Relaxed structures from a DFT study of these cases:
- trimethylindium adsorbed on a full inhibitor layer of butanethiol (bound by BuSH → C4H9S* + ½ H2; 5.9 per nm²) on bare Mo(110)
- the reaction InMe3 → InMe2* + Me* (InMe3 = trimethylindium) at a full inhibitor layer of butanethiol (bound by BuSH → C4H9S* + ½ H2; 5.9 per nm²) on bare Mo(110)
- the reaction [C4H9S]* + InMe3 → Me* + [C4H9S]InMe2 (InMe3 = trimethylindium) at a full inhibitor layer of butanethiol (bound by BuSH → C4H9S* + ½ H2; 5.9 per nm²) on bare Mo(110)
- trimethylindium adsorbed on a full inhibitor layer of butanethiol (bound by BuSH → C4H9S* + ½ H2; 5.9 per nm²), less one molecule per cell, on bare Mo(110)
- the reaction [C4H9S]* + InMe3 → Me* + [C4H9S]InMe2* (InMe3 = trimethylindium) at a full inhibitor layer of butanethiol (bound by BuSH → C4H9S* + ½ H2; 5.9 per nm²), less one molecule per cell, on bare Mo(110)
- the reaction InMe3 → InMe2* + Me* (InMe3 = trimethylindium) at a full inhibitor layer of butanethiol (bound by BuSH → C4H9S* + ½ H2; 5.9 per nm²), less one molecule per cell, on bare Mo(110)

They can include metastable forms and reference structures, such as a clean host or a free molecule. Learned potentials proposed many of the starting structures, and made any amorphous part.

A slab (C39H90InMo88S9), relaxed in r2SCAN+rVV10 with the first 44 atoms held:
227
Lattice="12.9631 0 0 -6.1003 11.8623 0 0 0 32.5" pbc="T T F"
Mo 6.482 0 6
Mo 9.15 0.539 6
Mo 11.819 1.078 6
Mo 1.525 1.618 6
Mo 4.194 2.157 6
Mo 6.863 2.696 6
Mo 9.532 3.235 6
Mo -0.762 3.774 6
Mo 1.906 4.314 6
Mo 4.575 4.853 6
Mo 7.244 5.392 6
Mo -3.05 5.931 6
Mo -0.381 6.47 6
Mo 2.288 7.01 6
Mo 4.957 7.549 6
Mo 7.625 8.088 6
Mo -2.669 8.627 6
Mo 0 9.166 6
Mo 2.669 9.706 6
Mo 5.338 10.245 6
Mo -4.957 10.784 6
Mo -2.288 11.323 6
Mo 0 0 8.223
Mo 2.669 0.539 8.223
Mo 5.338 1.078 8.223
Mo 8.007 1.618 8.223
Mo 10.676 2.157 8.223
Mo 0.381 2.696 8.223
Mo 3.05 3.235 8.223
Mo 5.719 3.774 8.223
Mo 8.388 4.314 8.223
Mo -1.906 4.853 8.223
Mo 0.763 5.392 8.223
Mo 3.431 5.931 8.223
Mo 6.1 6.47 8.223
Mo 8.769 7.01 8.223
Mo -1.525 7.549 8.223
Mo 1.144 8.088 8.223
Mo 3.813 8.627 8.223
Mo 6.482 9.166 8.223
Mo -3.813 9.706 8.223
Mo -1.144 10.245 8.223
Mo 1.525 10.784 8.223
Mo 4.194 11.323 8.223
Mo 11.795 1.098 10.421
Mo 1.541 1.604 10.441
Mo 6.839 2.718 10.438
Mo 1.885 4.342 10.444
Mo -3.06 5.953 10.435
Mo 7.609 8.098 10.443
Mo -2.659 8.619 10.448
Mo 2.654 9.712 10.429
Mo 5.347 10.227 10.444
Mo -2.303 11.337 10.422
Mo 0.395 11.843 10.436
Mo 9.15 0.541 10.453
Mo 4.184 2.159 10.461
Mo 9.54 3.236 10.474
Mo -0.775 3.777 10.468
Mo 4.564 4.85 10.453
Mo 7.239 5.385 10.462
Mo -0.4 6.474 10.457
Mo 2.287 6.996 10.461
Mo 4.969 7.543 10.467
Mo 0.014 9.164 10.461
Mo -4.948 10.785 10.453
Mo 5.338 1.04 12.575
Mo 7.982 1.591 12.556
Mo 0.382 2.664 12.571
Mo 3.071 3.203 12.59
Mo 8.38 4.334 12.645
Mo -1.883 4.818 12.625
Mo 6.104 6.469 12.596
Mo 8.807 6.977 12.606
Mo 1.159 8.078 12.591
Mo 3.834 8.599 12.582
Mo -3.779 9.69 12.561
Mo -1.123 10.233 12.57
Mo 4.214 11.283 12.563
Mo 6.86 11.857 12.551
Mo 5.755 3.766 12.695
Mo 0.822 5.376 12.677
Mo 3.426 5.919 12.683
Mo -1.519 7.531 12.693
Mo 6.51 9.177 12.724
Mo 1.545 10.79 12.737
Mo 2.643 0.503 12.773
Mo 10.631 2.098 12.762
S 9.199 0.637 14.387
S 3.991 1.92 14.397
S -1.018 3.417 14.399
S 0.203 9.537 14.443
S -4.874 10.97 14.399
S 5.188 8.02 14.479
S -2.837 6.688 14.619
S 7.158 3.81 14.714
S 2.192 5.261 14.709
H 7.335 6.109 15.52
H 2.357 7.527 15.601
H -2.659 8.915 15.579
H 5.17 10.041 15.745
H 0.167 11.467 15.82
H 1.033 0.887 15.936
C 7.068 5.156 15.984
C 2.1 6.557 16.034
C -2.901 7.935 15.999
H 8.999 2.283 16.059
H 3.969 3.572 16.061
H -1.095 5.006 16.117
C 5.074 9 16.065
C 0.089 10.409 16.085
C -5.053 11.671 16.118
C 9.052 1.197 16.154
C 3.917 2.487 16.166
C -1.115 3.916 16.18
H 6.025 5.207 16.312
H -3.942 7.947 16.335
H 1.055 6.59 16.359
H 4.05 8.841 16.415
H -0.93 10.22 16.433
H 8.071 0.846 16.485
H 2.914 2.233 16.518
H 10.859 3.614 16.528
H 6.916 11.366 16.452
H 11.13 1.005 16.645
H 5.978 2.104 16.602
H 0.96 3.55 16.586
H 9.031 4.804 16.743
H -0.928 7.563 16.735
H 7.098 8.774 16.724
H 2.124 10.158 16.711
H -2.991 11.485 16.672
H 4.062 6.201 16.814
C 10.158 0.758 17.087
C 5.004 1.975 17.087
C -0.008 3.411 17.082
C 8.003 4.79 17.125
C -1.959 7.511 17.107
C 6.087 8.61 17.117
C 1.117 9.987 17.111
C -3.977 11.271 17.103
C 3.025 6.149 17.169
H 4.038 11.533 17.215
H 4.877 0.905 17.281
H -0.124 2.339 17.274
H 6.006 7.539 17.325
H 1.036 8.911 17.295
H -4.015 10.192 17.276
H 7.8 3.759 17.438
H 2.843 5.096 17.416
H -2.145 6.459 17.352
H 8.108 6.734 18.041
H 1.995 1.234 18.226
H 5.109 3.824 18.172
H 0.132 5.249 18.175
H 3.029 8.039 18.199
H -1.943 9.395 18.156
H 5.963 10.474 18.178
H 1.007 11.83 18.204
H 10.048 2.533 18.298
C 7.899 5.703 18.339
C 1.95 0.158 18.424
C 10.005 1.448 18.445
C 4.971 2.76 18.401
C -0.036 4.188 18.399
C 2.868 6.983 18.434
C -2.094 8.336 18.378
C 5.892 9.405 18.406
C 0.934 10.759 18.417
H 6.867 5.695 18.71
H 9.005 1.24 18.84
H 3.973 2.674 18.847
H -1.044 4.125 18.827
H 1.831 6.906 18.785
H -3.117 8.247 18.76
H 4.873 9.244 18.774
H -0.085 10.599 18.788
H -5.156 11.828 18.812
H 7.021 2.368 18.991
H 1.992 3.738 19.015
H 12.059 1.188 19.088
H 9.882 5.296 19.107
H -0.077 7.985 19.108
H 2.96 10.502 19.144
H -2.106 11.791 19.117
H 4.855 6.624 19.212
H 7.914 9.202 19.158
C 6.016 2.32 19.417
C 0.981 3.716 19.428
C 11.049 1.03 19.472
C 8.845 5.289 19.457
C 3.816 6.553 19.544
C -1.11 7.901 19.452
C 6.888 9.056 19.503
C 1.934 10.387 19.502
C -3.124 11.658 19.49
H 5.845 1.292 19.746
H -1.273 6.84 19.694
H 4.853 11.835 19.728
H 0.774 2.693 19.752
H 8.628 4.276 19.807
H 3.633 5.515 19.837
H 6.789 8.014 19.816
H 1.811 9.35 19.824
H -3.23 10.619 19.81
H 6 2.96 20.302
H 0.969 4.352 20.317
H 8.78 5.959 20.319
H 2.863 0.427 20.374
H 10.951 1.608 20.394
H 3.706 7.176 20.434
H -1.208 8.502 20.359
H 6.744 9.685 20.385
H 1.818 11.024 20.383
H -1.798 4.082 20.901
H 1.263 6.777 21.233
H -3.449 7.946 21.796
C -1.73 4.3 21.968
C 0.847 7.005 22.217
In -1.24 6.399 22.262
H -0.954 3.659 22.391
H 10.274 4.055 22.425
H 0.96 8.074 22.401
C -2.827 7.82 22.686
H 1.433 6.456 22.957
H -2.429 8.796 22.967
H -3.472 7.459 23.489

A slab (C39H90InMo88S9), relaxed in r2SCAN+rVV10 with the first 44 atoms held:
227
Lattice="12.9631 0 0 -6.1003 11.8623 0 0 0 32.5" pbc="T T F"
Mo 6.482 0 6
Mo 9.15 0.539 6
Mo 11.819 1.078 6
Mo 1.525 1.618 6
Mo 4.194 2.157 6
Mo 6.863 2.696 6
Mo 9.532 3.235 6
Mo -0.762 3.774 6
Mo 1.906 4.314 6
Mo 4.575 4.853 6
Mo 7.244 5.392 6
Mo -3.05 5.931 6
Mo -0.381 6.47 6
Mo 2.288 7.01 6
Mo 4.957 7.549 6
Mo 7.625 8.088 6
Mo -2.669 8.627 6
Mo 0 9.166 6
Mo 2.669 9.706 6
Mo 5.338 10.245 6
Mo -4.957 10.784 6
Mo -2.288 11.323 6
Mo 0 0 8.223
Mo 2.669 0.539 8.223
Mo 5.338 1.078 8.223
Mo 8.007 1.618 8.223
Mo 10.676 2.157 8.223
Mo 0.381 2.696 8.223
Mo 3.05 3.235 8.223
Mo 5.719 3.774 8.223
Mo 8.388 4.314 8.223
Mo -1.906 4.853 8.223
Mo 0.763 5.392 8.223
Mo 3.431 5.931 8.223
Mo 6.1 6.47 8.223
Mo 8.769 7.01 8.223
Mo -1.525 7.549 8.223
Mo 1.144 8.088 8.223
Mo 3.813 8.627 8.223
Mo 6.482 9.166 8.223
Mo -3.813 9.706 8.223
Mo -1.144 10.245 8.223
Mo 1.525 10.784 8.223
Mo 4.194 11.323 8.223
Mo 9.149 0.543 10.447
Mo 11.797 1.099 10.423
Mo 1.546 1.606 10.444
Mo 6.838 2.718 10.433
Mo 1.886 4.347 10.445
Mo 9.899 5.94 10.441
Mo 7.613 8.094 10.448
Mo -2.655 8.621 10.442
Mo 2.654 9.715 10.426
Mo 5.351 10.224 10.439
Mo -2.303 11.333 10.426
Mo 0.391 11.847 10.436
Mo 4.18 2.163 10.466
Mo 9.551 3.244 10.496
Mo -0.764 3.768 10.464
Mo 4.558 4.856 10.451
Mo 7.241 5.377 10.453
Mo -0.415 6.466 10.477
Mo 2.286 7.001 10.461
Mo 4.966 7.543 10.468
Mo 0.016 9.171 10.459
Mo -4.95 10.787 10.451
Mo 6.856 11.858 12.541
Mo 5.332 1.042 12.578
Mo 7.969 1.595 12.558
Mo 0.374 2.678 12.568
Mo 3.084 3.206 12.602
Mo 6.106 6.471 12.601
Mo 8.765 6.983 12.589
Mo -1.519 7.529 12.622
Mo 1.153 8.088 12.597
Mo 3.836 8.61 12.577
Mo -3.765 9.685 12.565
Mo -1.122 10.234 12.588
Mo 4.214 11.28 12.562
Mo 5.76 3.772 12.681
Mo 8.357 4.323 12.656
Mo -1.904 4.846 12.749
Mo 0.831 5.394 12.672
Mo 3.425 5.92 12.701
Mo 6.509 9.183 12.736
Mo 1.554 10.798 12.725
Mo 2.623 0.5 12.771
Mo 10.619 2.094 12.755
S 9.196 0.613 14.372
S 3.934 1.86 14.401
S -1.003 3.34 14.419
S 5.183 7.947 14.447
S 0.267 9.586 14.438
S -4.9 10.904 14.365
S -2.814 6.412 14.514
S 7.142 3.699 14.705
S 2.17 5.227 14.714
H 2.369 7.476 15.632
H -2.206 8.491 15.56
H 7.334 5.938 15.667
H -0.904 7.3 15.711
C -1.98 7.455 15.83
H 5.204 9.868 15.838
H 0.27 11.489 15.855
H 0.988 0.668 16.058
C 9.127 1.162 16.145
H 9.152 2.249 16.062
H 3.783 3.435 16.137
H -0.833 5.027 16.051
C 7.014 4.967 16.053
C 2.091 6.507 16.055
C 5.113 8.81 16.099
C 0.192 10.425 16.094
C -5.042 11.441 16.136
C 3.798 2.344 16.19
C -1.026 3.96 16.167
H 5.954 5.026 16.32
H 1.045 6.562 16.376
H 8.135 0.879 16.503
H 2.812 2.01 16.521
H 10.91 3.829 16.518
H 4.098 8.637 16.465
H -0.82 10.231 16.462
H 6.96 11.06 16.486
H 11.201 0.828 16.563
H 5.876 2.05 16.62
H 0.985 3.422 16.644
H -2.95 11.299 16.569
H 7.154 8.5 16.685
H 2.236 10.156 16.684
H 8.92 4.536 16.911
H 4.032 6.086 16.857
C 10.23 0.64 17.037
C -3.902 11.012 17.032
C 4.909 1.853 17.096
C -0.008 3.347 17.101
C 6.149 8.365 17.107
H -3.888 9.918 17.123
C 1.235 9.971 17.091
H 4.839 0.771 17.239
C 7.867 4.491 17.217
C 2.989 6.072 17.199
C -2.445 7.125 17.233
H 1.155 8.891 17.239
H 4.045 11.417 17.157
H -0.215 2.284 17.26
H 6.037 7.295 17.303
H -3.506 7.378 17.339
H 7.654 3.433 17.409
H 2.768 5.027 17.448
H -2.362 6.049 17.417
H -0.556 7.672 18.103
H -1.744 8.957 18.122
H 0.174 5.152 18.25
H 3.058 7.964 18.221
H 6.089 10.219 18.189
H 1.142 11.774 18.25
H 2.077 0.886 18.287
H 10.291 2.402 18.268
H 4.935 3.648 18.269
H 7.879 6.331 18.327
C -1.619 7.879 18.27
C 10.169 1.321 18.406
C 4.835 2.57 18.445
C -0.027 4.089 18.438
C 6.013 9.15 18.411
C 1.058 10.697 18.423
C -4.037 11.659 18.411
C 7.685 5.272 18.511
C 2.845 6.918 18.457
H 9.166 1.188 18.829
H 6.639 5.204 18.834
H 1.797 6.894 18.787
H 5.005 9.002 18.815
H 0.035 10.532 18.78
H -5.021 11.417 18.825
H 3.837 2.426 18.876
H -1.039 4.041 18.858
H 12.213 0.884 18.973
H 6.887 2.183 19.03
H 1.988 3.592 19.049
H -1.964 11.429 18.995
H 8.056 8.848 19.062
H 3.072 10.352 19.152
H 9.646 4.819 19.302
H 4.799 6.492 19.282
C 11.207 0.807 19.392
C -2.96 11.244 19.401
C 5.882 2.115 19.452
C 0.974 3.554 19.453
C 7.043 8.777 19.468
C 2.04 10.273 19.506
C 8.601 4.769 19.619
C 3.751 6.455 19.589
H -3.031 10.18 19.638
H 4.933 11.62 19.638
H 0.756 2.517 19.716
C -1.983 7.516 19.703
H 5.721 1.077 19.751
H 6.898 7.755 19.822
H 1.873 9.239 19.813
H 8.388 3.729 19.872
H 3.525 5.424 19.876
H -1.77 6.451 19.87
H -3.046 7.666 19.907
H 11.189 1.376 20.324
H 6.985 9.441 20.334
H -3.046 11.799 20.337
H 5.857 2.73 20.353
H 0.959 4.141 20.374
H -1.412 8.112 20.42
H 1.946 10.904 20.393
H 8.504 5.361 20.533
H 3.638 7.08 20.478
H -1.802 3.706 20.922
H 0.95 6.807 20.959
C -1.718 3.877 21.997
C 0.807 6.652 22.031
H -0.931 3.222 22.375
H 1.543 5.916 22.358
In -1.226 5.96 22.376
H 10.297 3.603 22.46
H 1.002 7.597 22.54
H 9.285 7.148 22.678
C -2.735 7.275 23.213
H -2.433 8.32 23.152
H -2.914 7.027 24.261

A slab (C36H81Mo88S9), relaxed in r2SCAN+rVV10 with the first 44 atoms held:
214
Lattice="12.9631 0 0 -6.1003 11.8623 0 0 0 27.5" pbc="T T F"
Mo 6.482 0 6
Mo 9.15 0.539 6
Mo 11.819 1.078 6
Mo 1.525 1.618 6
Mo 4.194 2.157 6
Mo 6.863 2.696 6
Mo 9.532 3.235 6
Mo -0.762 3.774 6
Mo 1.906 4.314 6
Mo 4.575 4.853 6
Mo 7.244 5.392 6
Mo -3.05 5.931 6
Mo -0.381 6.47 6
Mo 2.288 7.01 6
Mo 4.957 7.549 6
Mo 7.625 8.088 6
Mo -2.669 8.627 6
Mo 0 9.166 6
Mo 2.669 9.706 6
Mo 5.338 10.245 6
Mo -4.957 10.784 6
Mo -2.288 11.323 6
Mo 0 0 8.223
Mo 2.669 0.539 8.223
Mo 5.338 1.078 8.223
Mo 8.007 1.618 8.223
Mo 10.676 2.157 8.223
Mo 0.381 2.696 8.223
Mo 3.05 3.235 8.223
Mo 5.719 3.774 8.223
Mo 8.388 4.314 8.223
Mo -1.906 4.853 8.223
Mo 0.763 5.392 8.223
Mo 3.431 5.931 8.223
Mo 6.1 6.47 8.223
Mo 8.769 7.01 8.223
Mo -1.525 7.549 8.223
Mo 1.144 8.088 8.223
Mo 3.813 8.627 8.223
Mo 6.482 9.166 8.223
Mo -3.813 9.706 8.223
Mo -1.144 10.245 8.223
Mo 1.525 10.784 8.223
Mo 4.194 11.323 8.223
Mo 11.812 1.1 10.416
Mo 4.211 2.139 10.444
Mo 6.864 2.711 10.447
Mo 7.256 5.378 10.435
Mo 9.908 5.932 10.435
Mo -0.408 6.456 10.449
Mo 4.958 7.55 10.436
Mo 7.607 8.126 10.427
Mo 2.657 9.731 10.401
Mo 5.353 10.246 10.448
Mo 6.506 0.015 10.459
Mo 9.156 0.537 10.451
Mo 1.556 1.628 10.457
Mo 9.529 3.241 10.522
Mo -0.752 3.77 10.467
Mo 1.917 4.328 10.469
Mo 4.528 4.861 10.457
Mo 2.276 7.016 10.472
Mo -2.672 8.622 10.463
Mo 0.001 9.143 10.458
Mo -4.97 10.771 10.461
Mo -2.284 11.312 10.464
Mo 5.754 3.773 12.55
Mo 6.141 6.462 12.543
Mo 8.772 6.979 12.513
Mo 3.781 8.643 12.531
Mo 2.645 0.541 12.585
Mo 5.312 1.051 12.649
Mo 10.659 2.104 12.642
Mo 0.368 2.636 12.586
Mo 0.819 5.451 12.613
Mo 1.148 8.087 12.575
Mo -1.101 10.274 12.585
Mo 1.466 10.72 12.631
Mo 4.221 11.355 12.581
Mo -6.08 11.856 12.597
Mo 8.007 1.584 12.745
Mo -1.829 4.819 12.725
Mo -1.501 7.521 12.692
Mo 6.441 9.129 12.74
Mo -3.781 9.66 12.713
Mo 3.064 3.271 12.797
Mo 8.384 4.356 12.787
Mo 3.524 6.001 12.775
S -1.109 3.188 14.43
S 4.907 7.604 14.362
S 2.683 11.804 14.407
S 3.76 1.587 14.486
S 7.044 3.163 14.451
S 2.24 4.838 14.465
S 9.567 5.87 14.459
S -2.054 9.126 14.464
S 7.514 10.513 14.463
H -3.851 7.759 15.815
H -1.002 10.838 15.807
H -3.21 11.753 15.939
H 6.564 4.904 15.962
C 9.003 6.694 16.04
H 5.743 10.831 16.03
C 3.046 0.959 16.088
C 6.522 3.821 16.101
H 7.936 6.468 16.091
H 3.319 7.91 16.106
C 4.409 8.002 16.12
C -1.42 9.86 16.052
C 6.824 10.957 16.125
H 0.165 0.165 16.211
C 8.472 0.435 16.16
H 7.386 0.558 16.212
H 2.062 1.425 16.191
H 8.937 1.42 16.249
H 5.471 3.527 16.16
C -1.534 3.598 16.179
H 10.342 3.698 16.177
C 2.542 4.382 16.232
H 0.532 8.982 16.183
H 4.655 9.06 16.225
H 2.157 3.365 16.294
H 3.63 4.342 16.317
H -1.101 4.589 16.336
H -0.767 7.918 16.677
C -0.419 8.956 16.729
H -2.306 9.989 16.682
H 4.954 0.833 17.06
H 11.445 1.637 17.073
H -2.144 6.368 17.139
H 6.132 7.155 17.092
H 2.401 10.379 17.145
H 3.959 11.192 17.1
H 0.026 2.477 17.152
C -1.06 2.621 17.232
H 8.358 3.476 17.176
H 0.851 5.303 17.204
H 4.704 6.138 17.163
C 5.043 7.178 17.222
H 7.102 9.141 17.249
H -4.449 10.177 17.186
C 2.884 11.359 17.232
C 3.961 1.256 17.26
C 7.278 3.364 17.329
C 1.936 5.22 17.339
H 2.334 6.238 17.325
C -3.225 6.322 17.309
C 7.421 10.188 17.281
H 4.104 2.338 17.35
H 7.093 2.303 17.507
H 9.514 5.291 17.6
H -3.306 8.285 18.171
C -0.225 9.349 18.191
H 0.197 10.359 18.252
H 7.09 5.217 18.393
C -3.593 7.265 18.45
H 1.654 8.327 18.474
H -2.804 11.495 18.509
H 0.516 0.011 18.592
C 8.729 0.099 18.615
C 3.437 0.717 18.585
C -1.412 3.148 18.624
H 1.849 3.515 18.639
H 5.751 4.119 18.633
C 6.844 4.163 18.552
H 8.28 7.286 18.566
C 4.698 7.775 18.586
H 5.076 8.802 18.622
C 7.037 10.835 18.607
H 7.658 0.309 18.719
H 9.227 1.075 18.672
H 10.464 3.277 18.684
H -0.987 4.152 18.737
H 3.348 4.408 18.737
C 2.259 4.532 18.67
H 3.609 7.862 18.666
H -1.205 9.399 18.682
H 5.945 10.887 18.671
H 2.444 1.141 18.78
H 0.242 7.35 18.835
C 0.657 8.355 18.92
H 5.356 0.597 19.583
C 4.369 1.039 19.745
H 11.574 1.263 19.699
H 0.143 2.134 19.748
H -1.851 6.885 19.683
H 2.593 10.108 19.742
H 4.16 10.907 19.74
H 4.503 2.119 19.848
C -0.944 2.258 19.765
C 7.472 3.668 19.847
H 8.563 3.709 19.795
H 4.808 5.982 19.808
C -2.941 6.884 19.771
H 6.309 6.901 19.758
C 5.221 6.993 19.782
H -4.275 10.089 19.798
C 7.596 10.127 19.832
C 3.083 11.082 19.772
C 1.76 5.241 19.919
H 0.672 5.341 19.914
H 7.233 9.099 19.897
H 7.192 2.631 20.047
H 2.184 6.243 20.005
H 0.766 8.586 19.982
H 9.717 5.882 20.084
H -3.211 7.581 20.568
H 3.985 0.657 20.693
H -1.213 2.683 20.735
H 7.157 4.272 20.7
H 4.951 7.487 20.719
H 2.852 11.546 20.733
H 2.036 4.682 20.816
H 7.308 10.641 20.752

A slab (C39H90InMo88S9), relaxed in r2SCAN+rVV10 with the first 44 atoms held:
227
Lattice="12.9631 0 0 -6.1003 11.8623 0 0 0 32.5" pbc="T T F"
Mo 6.482 0 6
Mo 9.15 0.539 6
Mo 11.819 1.078 6
Mo 1.525 1.618 6
Mo 4.194 2.157 6
Mo 6.863 2.696 6
Mo 9.532 3.235 6
Mo -0.762 3.774 6
Mo 1.906 4.314 6
Mo 4.575 4.853 6
Mo 7.244 5.392 6
Mo -3.05 5.931 6
Mo -0.381 6.47 6
Mo 2.288 7.01 6
Mo 4.957 7.549 6
Mo 7.625 8.088 6
Mo -2.669 8.627 6
Mo 0 9.166 6
Mo 2.669 9.706 6
Mo 5.338 10.245 6
Mo -4.957 10.784 6
Mo -2.288 11.323 6
Mo 0 0 8.223
Mo 2.669 0.539 8.223
Mo 5.338 1.078 8.223
Mo 8.007 1.618 8.223
Mo 10.676 2.157 8.223
Mo 0.381 2.696 8.223
Mo 3.05 3.235 8.223
Mo 5.719 3.774 8.223
Mo 8.388 4.314 8.223
Mo -1.906 4.853 8.223
Mo 0.763 5.392 8.223
Mo 3.431 5.931 8.223
Mo 6.1 6.47 8.223
Mo 8.769 7.01 8.223
Mo -1.525 7.549 8.223
Mo 1.144 8.088 8.223
Mo 3.813 8.627 8.223
Mo 6.482 9.166 8.223
Mo -3.813 9.706 8.223
Mo -1.144 10.245 8.223
Mo 1.525 10.784 8.223
Mo 4.194 11.323 8.223
Mo 11.804 1.102 10.43
Mo 1.559 1.615 10.422
Mo 6.86 2.697 10.426
Mo -0.758 3.792 10.447
Mo 4.52 4.861 10.437
Mo 7.262 5.375 10.434
Mo 9.888 5.948 10.43
Mo -0.386 6.448 10.409
Mo 4.967 7.54 10.42
Mo 7.609 8.119 10.45
Mo -2.69 8.634 10.446
Mo 2.665 9.722 10.417
Mo -4.995 10.774 10.432
Mo 6.494 0.002 10.469
Mo 9.173 0.551 10.496
Mo 4.206 2.135 10.461
Mo 9.529 3.235 10.507
Mo 1.916 4.332 10.494
Mo 2.273 7.006 10.507
Mo -0.009 9.152 10.459
Mo 5.323 10.232 10.487
Mo -2.288 11.311 10.459
Mo 2.659 0.51 12.54
Mo 0.439 2.583 12.529
Mo 5.734 3.78 12.506
Mo 6.118 6.44 12.519
Mo -1.911 4.914 12.58
Mo 8.778 6.943 12.594
Mo -1.533 7.549 12.604
Mo 1.055 8.013 12.571
Mo -1.105 10.305 12.615
Mo 1.519 10.716 12.594
Mo -6.065 11.82 12.58
Mo 5.378 1.098 12.72
Mo 8.035 1.585 12.665
Mo 10.777 2.24 12.712
Mo 3.484 5.998 12.734
Mo 3.76 8.665 12.668
Mo 6.446 9.109 12.728
Mo -3.791 9.644 12.705
Mo 4.194 11.321 12.678
Mo 3.071 3.244 12.804
Mo 8.308 4.327 12.782
Mo 0.74 5.374 12.758
S -0.804 3.623 14.305
S 5.029 7.494 14.411
C 3.227 10.112 14.387
S 9.639 1.136 14.463
S 3.63 1.517 14.484
S 6.762 2.983 14.482
S 2.36 4.864 14.532
S -2.267 8.951 14.453
S 7.474 10.494 14.495
S 9.245 5.698 14.625
H 2.951 9.069 14.636
H 2.314 10.721 14.624
In 0.294 9.776 15.065
H 3.944 10.439 15.142
H 1.326 7.232 15.482
H 1.668 1.317 15.79
H 4.837 3.088 15.85
H 5.726 4.609 15.889
C 2.688 0.985 15.994
C 5.819 3.53 16.013
H 5.639 10.896 15.979
H -3.394 11.755 15.97
H 6.889 0.391 16.099
C -1.22 3.881 16.081
H 10.665 4.024 16.052
H 7.318 5.43 16.082
C 0.817 7.937 16.134
C 6.715 11.017 16.109
H 0.045 0.226 16.172
C 9.223 1.519 16.239
H 8.169 1.766 16.178
C 8.252 5.971 16.183
H 8.019 7.036 16.185
C 4.733 8.083 16.188
C -2.748 8.582 16.236
H -3.83 8.696 16.234
H 5.16 9.082 16.206
H -0.781 4.852 16.314
C 2.814 5.278 16.298
H 3.039 6.339 16.307
H -2.5 7.524 16.311
H 3.649 8.192 16.254
H -0.871 11.794 16.416
H 9.755 2.425 16.516
H 3.722 4.712 16.491
H -0.101 7.46 16.486
C 0.159 11.452 16.474
H 11.632 1.886 16.891
H 2.861 11.344 16.879
H 0.247 2.602 17.036
H 0.845 5.537 17.043
H 1.448 8.18 16.995
C -0.82 2.827 17.095
H 1.442 3.893 17.106
C 9.454 0.394 17.228
H 5.034 6.207 17.211
H 7.098 9.215 17.229
H -1.008 9.355 17.235
H 10.52 0.165 17.311
C 3.227 1.55 17.293
H 3.113 2.637 17.284
C 6.406 3.111 17.343
C 1.718 4.93 17.277
C -2.092 9.378 17.339
C 7.251 10.295 17.325
H -2.376 10.432 17.28
H 4.297 1.344 17.376
H 6.402 2.019 17.397
H 7.451 3.423 17.418
H 9.113 4.463 17.438
C 9.025 5.554 17.422
H -2.909 5.926 17.369
C 5.246 7.266 17.354
H 6.328 7.355 17.445
H -4.632 10.446 17.385
H 0.411 11.202 17.509
H 1.448 1.207 18.44
C 2.512 0.972 18.509
H 7.84 1.013 18.491
C -1.192 3.359 18.483
H 4.599 3.363 18.494
H 10.695 3.549 18.493
C 5.646 3.665 18.544
H 5.644 4.755 18.497
H 3.486 7.626 18.526
H 5.517 10.592 18.542
H -3.519 11.744 18.473
H 12.766 0.033 18.62
C 8.893 0.752 18.605
H -0.724 4.341 18.608
C 4.565 7.769 18.632
C 6.587 10.806 18.597
C 8.397 6.022 18.728
H 8.292 7.112 18.701
H -2.161 7.763 18.743
C -2.42 8.826 18.722
H 4.709 8.85 18.701
C 2.094 5.134 18.759
H 3.17 5.311 18.844
H 7.385 5.624 18.809
H 1.452 7.21 18.92
H -3.496 8.886 18.908
H 9.391 1.65 18.988
H 2.45 10.567 19.223
H 1.904 4.206 19.306
C 1.333 6.262 19.447
H 0.26 6.051 19.476
H 11.63 1.509 19.618
C 2.913 11.478 19.613
H 0.237 2.308 19.746
C -0.838 2.481 19.673
H -0.58 9.461 19.674
C 3.066 1.446 19.844
C -1.66 9.557 19.821
H -1.896 10.624 19.822
H 3.956 11.246 19.842
H 4.121 1.179 19.944
H 6.227 2.119 19.948
C 6.244 3.208 19.866
H -2.744 6.01 19.915
C 5.039 7.123 19.928
H 7.137 9.135 19.865
C 7.164 10.227 19.879
H 2.995 2.53 19.954
H 7.286 3.523 19.957
H 9.278 4.529 20.037
C 9.201 5.616 19.957
H 4.795 6.06 19.97
H 6.12 7.212 20.05
H -4.758 10.529 20.016
H 1.672 6.399 20.477
H -1.156 2.957 20.604
H 2.417 11.729 20.553
H 2.526 0.991 20.678
H 5.695 3.615 20.719
H 4.568 7.601 20.79
H -1.902 9.159 20.809
H 6.603 10.561 20.755
H 8.737 5.983 20.876
